Relaxed surfaces of CdHfO3 (R-3)

Miller indices refer to the conventional cell with roughly a = 5.5 Å, c = 15.1 Å. A slab's termination, or an adsorbate's site, needn't be the most stable one. Unless it was free, the lattice is the bulk crystal's, which may come from another functional.

A (0001) slab with F added as an adsorbate (4 Cd, 1 F, 4 Hf and 12 O atoms, net moment 1 μB), relaxed in r2SCAN with the first 11 atoms held:
21
Lattice="5.5175 0 0 -2.7587 4.7783 0 0 0 24.0512" pbc="T T F"
Cd 0 0 6.75
O 2.07 0.06 7.126
O 4.431 1.763 7.126
O 1.775 2.956 7.126
Hf 0 3.186 8.071
Hf 2.759 1.593 8.404
O 0.951 1.797 9.396
O -1.678 3.056 9.396
O 0.727 4.704 9.396
Cd 0 0 10.356
Cd 0 3.186 11.195
O 4.588 1.333 12.051
O 2.044 3.311 12.097
O 1.633 0.068 12.22
Hf 2.809 1.592 12.937
Hf 2.735 4.753 13.599
O 0.844 1.875 13.998
O 3.657 0.255 14.329
O 3.36 2.967 14.324
Cd -0.255 3.445 15.087
F 0.883 0.325 15.549

A (0001) slab with F added as an adsorbate (4 Cd, 1 F, 4 Hf and 12 O atoms, net moment 1 μB), relaxed in r2SCAN with the first 11 atoms held:
21
Lattice="5.5175 0 0 -2.7587 4.7783 0 0 0 24.0512" pbc="T T F"
Cd 0 0 6.75
O 2.07 0.06 7.126
O 4.431 1.763 7.126
O 1.775 2.956 7.126
Hf 0 3.186 8.071
Hf 2.759 1.593 8.404
O 0.951 1.797 9.396
O -1.678 3.056 9.396
O 0.727 4.704 9.396
Cd 0 0 10.356
Cd 0 3.186 11.195
O 1.661 0.159 12.082
O 4.557 1.348 12.094
O 2.072 3.263 12.092
Hf 2.747 1.598 13.128
Hf 0.01 0.002 13.459
O 3.694 0.154 14.285
O 1.045 1.502 14.303
O 3.607 3.129 14.302
Cd -0.036 3.204 15.293
F 1.185 3.364 16.865

A (0001) slab (4 Cd, 4 Hf and 12 O atoms), relaxed in r2SCAN with the first 11 atoms held:
20
Lattice="5.5175 0 0 -2.7587 4.7783 0 0 0 24.0512" pbc="T T F"
Cd 0 0 6.75
O 2.07 0.06 7.126
O 4.431 1.763 7.126
O 1.775 2.956 7.126
Hf 0 3.186 8.071
Hf 2.759 1.593 8.404
O 0.951 1.797 9.396
O -1.678 3.056 9.396
O 0.727 4.704 9.396
Cd 0 0 10.356
Cd 0 3.186 11.195
O 1.677 0.13 12.156
O 4.566 1.388 12.156
O 2.031 3.261 12.156
Hf 2.759 1.593 13.148
Hf 0 0 13.479
O 3.742 0.229 14.426
O 1.086 1.423 14.426
O 3.448 3.126 14.425
Cd 0 3.185 14.802
